Relaxed structures: F-43m ScNiSb(100) on Pnma YCuS2(100)

4 cells of ScNiSb(100) on 3 of YCuS2(100), with [010] along [001]; the film is strained by +2.7% and −2.8% in the plane and +0.2% along its normal. The learned potential PET-MAD placed the film on the substrate, for up to three pairs of terminations. DFT then relaxed up to 6 Å on each side of the interface, with the rest of the substrate held and the rest of the film rigid, and the same atoms of each slab alone.

The interface (18 Cu, 32 Ni, 36 S, 32 Sb, 32 Sc and 18 Y atoms), relaxed in r2SCAN+rVV10:
168
Lattice="0 6.2292 0 -11.7902 0 0 0 0 57.6" pbc="T T F"
S -8.839 4.713 6.845
S -4.909 4.713 6.845
S -0.979 4.713 6.845
Y -10.805 6.043 7.901
Y -6.875 6.043 7.901
Y -2.945 6.043 7.901
Cu -8.83 3.857 8.95
Cu -4.9 3.857 8.95
Cu -0.97 3.857 8.95
S -8.843 1.51 9.053
S -4.913 1.51 9.053
S -0.983 1.51 9.053
Cu -10.807 2.311 10.177
Cu -6.877 2.311 10.177
Cu -2.947 2.311 10.177
S -10.805 4.642 10.162
S -6.875 4.642 10.162
S -2.945 4.642 10.162
Y -8.842 6.207 11.386
Y -4.912 6.207 11.386
Y -0.982 6.207 11.386
S -10.808 1.491 12.318
S -6.878 1.491 12.318
S -2.948 1.491 12.318
S -8.843 4.606 13.549
S -4.913 4.606 13.549
S -0.983 4.606 13.549
Y -10.808 3.086 14.49
Y -6.878 3.086 14.49
Y -2.948 3.086 14.49
Cu -8.843 5.463 15.665
Cu -4.913 5.463 15.665
Cu -0.983 5.463 15.665
S -8.843 1.57 15.769
S -4.913 1.57 15.769
S -0.983 1.57 15.769
S -10.808 4.659 16.797
S -6.878 4.659 16.797
S -2.948 4.659 16.797
Cu -10.808 0.766 16.901
Cu -6.878 0.766 16.901
Cu -2.948 0.766 16.901
Y -8.843 3.143 18.076
Y -4.913 3.143 18.076
Y -0.983 3.143 18.076
S -10.808 1.623 19.017
S -6.878 1.623 19.017
S -2.948 1.623 19.017
S -8.843 4.738 20.248
S -4.913 4.738 20.248
S -0.983 4.738 20.248
Y -6.922 0.013 21.191
Y -2.895 0.026 21.194
Y -10.803 0.054 21.198
Cu -5.413 3.672 22.133
S -4.916 1.49 22.447
S -0.963 1.628 22.417
Cu -8.909 3.886 22.354
Cu -1.022 3.924 22.357
S -8.826 1.517 22.491
Cu -10.83 2.491 23.362
S -10.89 4.838 23.496
S -6.973 4.541 23.56
S -2.677 4.869 23.646
Cu -6.914 2.156 23.689
Cu -3.551 2.804 23.778
Y -4.883 6.024 24.582
Y -0.959 0.527 24.892
Y -9.029 6.153 24.925
S -10.359 2.116 25.563
S -6.86 1.087 25.724
S -3.257 1.746 25.734
Ni -11.078 0.664 27.037
Ni -5.073 0.934 27.034
Sc -9.405 2.47 28.132
Sc -3.459 2.508 28.289
Sb -9.501 5.486 28.311
Sc -6.58 5.551 28.297
Sb -0.604 2.292 28.441
Sc -0.717 5.361 28.43
Sb -3.623 5.551 28.351
Sb -6.483 2.521 28.482
Ni -8.002 0.865 29.849
Ni -2.116 0.824 29.929
Ni -10.896 3.921 29.877
Ni -5.021 4.02 29.927
Sb -9.457 2.387 31.362
Sc -6.512 2.413 31.425
Sb -3.571 2.414 31.393
Sc -0.618 2.384 31.416
Sc -9.462 5.515 31.376
Sb -6.526 5.535 31.386
Sc -3.571 5.529 31.41
Sb -0.619 5.493 31.41
Ni -10.939 0.843 32.912
Ni -5.044 0.843 32.912
Ni -7.991 3.958 32.912
Ni -2.096 3.958 32.912
Sc -9.465 2.4 34.432
Sb -6.518 2.4 34.432
Sc -3.57 2.4 34.432
Sb -0.623 2.4 34.432
Sb -9.465 5.515 34.432
Sc -6.518 5.515 34.432
Sb -3.57 5.515 34.432
Sc -0.623 5.515 34.432
Ni -7.991 0.843 35.952
Ni -2.096 0.843 35.952
Ni -10.939 3.958 35.952
Ni -5.044 3.958 35.952
Sb -9.465 2.4 37.472
Sc -6.518 2.4 37.472
Sb -3.57 2.4 37.472
Sc -0.623 2.4 37.472
Sc -9.465 5.515 37.472
Sb -6.518 5.515 37.472
Sc -3.57 5.515 37.472
Sb -0.623 5.515 37.472
Ni -10.939 0.843 38.992
Ni -5.044 0.843 38.992
Ni -7.991 3.958 38.992
Ni -2.096 3.958 38.992
Sc -9.465 2.4 40.512
Sb -6.518 2.4 40.512
Sc -3.57 2.4 40.512
Sb -0.623 2.4 40.512
Sb -9.465 5.515 40.512
Sc -6.518 5.515 40.512
Sb -3.57 5.515 40.512
Sc -0.623 5.515 40.512
Ni -7.991 0.843 42.033
Ni -2.096 0.843 42.033
Ni -10.939 3.958 42.033
Ni -5.044 3.958 42.033
Sb -9.465 2.4 43.553
Sc -6.518 2.4 43.553
Sb -3.57 2.4 43.553
Sc -0.623 2.4 43.553
Sc -9.465 5.515 43.553
Sb -6.518 5.515 43.553
Sc -3.57 5.515 43.553
Sb -0.623 5.515 43.553
Ni -10.939 0.843 45.073
Ni -5.044 0.843 45.073
Ni -7.991 3.958 45.073
Ni -2.096 3.958 45.073
Sc -9.465 2.401 46.591
Sb -6.518 2.397 46.559
Sc -3.57 2.401 46.591
Sb -0.623 2.397 46.559
Sb -9.472 5.517 46.557
Sc -6.522 5.514 46.592
Sb -3.577 5.517 46.557
Sc -0.627 5.514 46.592
Ni -7.996 0.841 48.065
Ni -2.101 0.841 48.065
Ni -10.944 3.957 48.058
Ni -5.049 3.957 48.058
Sc -6.524 2.392 49.547
Sc -0.629 2.392 49.547
Sc -9.475 5.525 49.543
Sc -3.58 5.525 49.543
Sb -9.521 2.353 49.674
Sb -3.626 2.353 49.674
Sb -6.48 5.562 49.681
Sb -0.585 5.562 49.681
Ni -7.999 3.952 50.792
Ni -2.104 3.952 50.792

The strained slab of F-43m ScNiSb(100) alone (32 Ni, 32 Sb and 32 Sc atoms), relaxed in r2SCAN+rVV10:
96
Lattice="0 6.2292 0 -11.7902 0 0 0 0 38.4" pbc="T T F"
Ni -10.932 0.831 7.421
Ni -5.037 0.831 7.421
Sb -6.555 2.435 8.509
Sb -0.66 2.436 8.509
Sb -9.413 5.457 8.508
Sb -3.518 5.457 8.508
Sc -9.45 2.406 8.636
Sc -3.555 2.406 8.636
Sc -6.518 5.487 8.636
Sc -0.623 5.487 8.636
Ni -7.985 0.832 10.126
Ni -2.09 0.832 10.126
Ni -10.932 3.946 10.119
Ni -5.037 3.946 10.119
Sb -9.455 2.391 11.623
Sc -6.505 2.381 11.59
Sb -3.56 2.391 11.623
Sc -0.61 2.381 11.59
Sc -9.466 5.51 11.59
Sb -6.516 5.5 11.622
Sc -3.571 5.51 11.59
Sb -0.621 5.5 11.622
Ni -10.934 0.83 13.119
Ni -5.039 0.83 13.119
Ni -7.986 3.945 13.119
Ni -2.091 3.945 13.119
Sc -9.46 2.388 14.639
Sb -6.513 2.388 14.639
Sc -3.565 2.388 14.639
Sb -0.618 2.388 14.639
Sb -9.46 5.502 14.639
Sc -6.513 5.502 14.639
Sb -3.565 5.502 14.639
Sc -0.618 5.502 14.639
Ni -7.986 0.83 16.159
Ni -2.091 0.83 16.159
Ni -10.934 3.945 16.159
Ni -5.039 3.945 16.159
Sb -9.46 2.388 17.679
Sc -6.513 2.388 17.679
Sb -3.565 2.388 17.679
Sc -0.618 2.388 17.679
Sc -9.46 5.502 17.679
Sb -6.513 5.502 17.679
Sc -3.565 5.502 17.679
Sb -0.618 5.502 17.679
Ni -10.934 0.83 19.2
Ni -5.039 0.83 19.2
Ni -7.986 3.945 19.2
Ni -2.091 3.945 19.2
Sc -9.46 2.388 20.72
Sb -6.513 2.388 20.72
Sc -3.565 2.388 20.72
Sb -0.618 2.388 20.72
Sb -9.46 5.502 20.72
Sc -6.513 5.502 20.72
Sb -3.565 5.502 20.72
Sc -0.618 5.502 20.72
Ni -7.986 0.83 22.24
Ni -2.091 0.83 22.24
Ni -10.934 3.945 22.24
Ni -5.039 3.945 22.24
Sb -9.46 2.388 23.76
Sc -6.513 2.388 23.76
Sb -3.565 2.388 23.76
Sc -0.618 2.388 23.76
Sc -9.46 5.502 23.76
Sb -6.513 5.502 23.76
Sc -3.565 5.502 23.76
Sb -0.618 5.502 23.76
Ni -10.934 0.83 25.28
Ni -5.039 0.83 25.28
Ni -7.986 3.945 25.28
Ni -2.091 3.945 25.28
Sc -9.46 2.389 26.798
Sb -6.513 2.385 26.766
Sc -3.565 2.389 26.798
Sb -0.618 2.385 26.766
Sb -9.467 5.505 26.765
Sc -6.517 5.502 26.799
Sb -3.572 5.505 26.765
Sc -0.622 5.502 26.799
Ni -7.991 0.828 28.272
Ni -2.096 0.828 28.272
Ni -10.939 3.944 28.265
Ni -5.044 3.944 28.265
Sc -6.519 2.379 29.754
Sc -0.624 2.379 29.754
Sc -9.47 5.512 29.75
Sc -3.575 5.512 29.75
Sb -9.516 2.34 29.881
Sb -3.621 2.34 29.881
Sb -6.475 5.549 29.889
Sb -0.58 5.549 29.889
Ni -7.994 3.939 30.999
Ni -2.099 3.939 30.999
